Relaxed surfaces of CaSiLi2O4 (I-42m)

Miller indices refer to the conventional cell with roughly a = 5.0 Å, c = 6.5 Å. A slab's termination, or an adsorbate's site, needn't be the most stable one. Unless it was free, the lattice is the bulk crystal's, which may come from another functional.

A (001) slab (4 Ca, 8 Li, 16 O and 4 Si atoms), relaxed in r2SCAN+rVV10:
32
Lattice="5.0233 0 0 0 5.0233 0 0 0 27.8279" pbc="T T F"
Li 0 2.512 7.433
O 4.156 1.121 8.195
O 0.868 3.902 8.195
Si 0 0 9.03
Ca 2.512 2.512 9.277
O 0.994 0.899 10.002
O 4.03 4.125 10.002
Li 0 2.512 10.618
Li 2.512 0 10.704
O 3.478 1.583 11.39
O 1.545 3.441 11.39
Ca 0 0 12.263
Si 2.512 2.512 12.337
O 1.562 1.537 13.241
O 3.461 3.487 13.241
Li 2.512 0 13.935
Li 0 2.512 13.893
O 4.074 0.975 14.586
O 0.95 4.048 14.586
Si 0 0 15.491
Ca 2.512 2.512 15.565
O 0.966 0.929 16.438
O 4.057 4.094 16.438
Li 0 2.512 17.124
Li 2.512 0 17.21
O 3.505 1.613 17.826
O 1.518 3.41 17.826
Ca 0 0 18.55
Si 2.512 2.512 18.798
O 1.644 1.391 19.633
O 3.379 3.633 19.633
Li 2.512 0 20.395

A (101) slab (6 Ca, 12 Li, 24 O and 6 Si atoms), relaxed in r2SCAN+rVV10:
48
Lattice="5.0233 0 0 0 8.1391 0 0 0 26.8773" pbc="T T F"
Ca 4.96 2.679 7.814
O 0.717 4.756 8.008
O 3.634 0.95 8.188
Li 4.949 7.687 8.488
Li 2.245 4.094 8.907
O 1.588 2.319 9.253
Si 2.564 0.99 9.431
Si 4.999 5.059 9.43
O 4.147 6.412 9.479
O 1.526 7.889 9.623
O 3.998 3.753 9.652
Li 2.511 6.365 10.339
Li 0.036 2.211 10.512
O 1.107 5.017 10.629
O 3.455 1.145 10.818
Ca 5.022 7.603 11.414
Ca 2.572 3.444 11.552
O 0.961 1.8 12.121
O 3.542 5.874 12.113
Li 0.078 4.75 12.376
Li 2.516 0.663 12.459
O 1.56 7.291 13.214
O 4.134 3.285 13.315
Si 2.555 6.004 13.405
Si 0.043 1.943 13.472
O 1.622 4.661 13.562
O 4.072 0.655 13.663
Li 0.004 7.283 14.419
Li 2.59 3.197 14.501
O 1.031 2.072 14.764
O 3.472 6.146 14.756
Ca 0.061 4.502 15.325
Ca 2.511 0.343 15.463
O 0.944 6.801 16.06
O 3.619 2.929 16.248
Li 2.547 5.736 16.365
Li 0 1.581 16.539
O 1.486 4.194 17.225
O 4.038 0.057 17.254
O 1.636 1.534 17.398
Si 2.488 2.888 17.448
Si 0.053 6.956 17.446
O 4.099 5.627 17.625
Li 4.757 3.853 17.97
Li 2.437 0.259 18.389
O 1.123 6.996 18.689
O 3.228 3.19 18.87
Ca 2.449 5.268 19.063

A (100) slab (5 Ca, 10 Li, 20 O and 5 Si atoms), relaxed in r2SCAN+rVV10:
40
Lattice="5.0233 0 0 0 6.4039 0 0 0 26.9824" pbc="T T F"
O 4.323 1.222 7.55
O 0.7 5.182 7.55
Si 0 0 8.338
Ca 0 3.202 8.389
Li 2.807 1.265 8.607
Li 2.216 5.139 8.607
O 1.13 0.714 9.348
O 3.893 5.69 9.348
O 3.526 2.336 10.027
O 1.497 4.068 10.027
Li 0.043 1.561 10.908
Li 4.981 4.843 10.908
Si 2.512 3.202 10.97
Ca 2.512 0 11.079
O 1.583 2.241 11.925
O 3.441 4.163 11.925
O 4.081 0.939 12.537
O 0.942 5.465 12.537
Si 0 0 13.491
Li 2.512 1.619 13.491
Ca 0 3.202 13.491
Li 2.512 4.785 13.491
O 0.942 0.939 14.445
O 4.081 5.465 14.445
O 3.441 2.241 15.057
O 1.583 4.163 15.057
Ca 2.512 0 15.904
Si 2.512 3.202 16.013
Li 4.981 1.561 16.074
Li 0.043 4.843 16.074
O 1.497 2.336 16.956
O 3.526 4.068 16.956
O 3.893 0.714 17.634
O 1.13 5.69 17.634
Li 2.216 1.265 18.375
Li 2.807 5.139 18.375
Si 0 0 18.644
Ca 0 3.202 18.594
O 0.7 1.222 19.432
O 4.323 5.182 19.432

A (001) slab (6 Ca, 12 Li, 24 O and 6 Si atoms), relaxed in r2SCAN+rVV10 with the first 14 atoms held:
48
Lattice="5.0233 0 0 0 5.0233 0 0 0 34.2318" pbc="T T F"
O 4.065 0.958 14.592
O 0.958 4.065 14.592
Si 0 0 15.515
Ca 2.512 2.512 15.515
O 0.958 0.958 16.438
O 4.065 4.065 16.438
Li 2.512 0 17.116
Li 0 2.512 17.116
O 3.47 1.554 17.794
O 1.554 3.47 17.794
Ca 0 0 18.717
Si 2.512 2.512 18.717
O 1.554 1.554 19.64
O 3.47 3.47 19.64
Li 0 2.512 7.436
O 4.154 1.12 8.195
O 0.869 3.904 8.195
Si 0 0 9.03
Ca 2.512 2.512 9.273
O 0.992 0.901 10
O 4.031 4.122 10
Li 0 2.512 10.618
Li 2.512 0 10.696
O 3.475 1.578 11.386
O 1.548 3.445 11.386
Ca 0 0 12.273
Si 2.512 2.512 12.33
O 1.56 1.544 13.24
O 3.464 3.479 13.24
Li 2.512 0 13.925
Li 0 2.512 13.91
Li 2.512 0 20.322
Li 0 2.512 20.306
O 4.071 0.967 20.991
O 0.952 4.056 20.991
Si 0 0 21.902
Ca 2.512 2.512 21.959
O 0.963 0.934 22.846
O 4.06 4.09 22.846
Li 0 2.512 23.536
Li 2.512 0 23.614
O 3.504 1.61 24.231
O 1.519 3.413 24.231
Ca 0 0 24.959
Si 2.512 2.512 25.202
O 1.642 1.392 26.037
O 3.381 3.631 26.037
Li 2.512 0 26.796
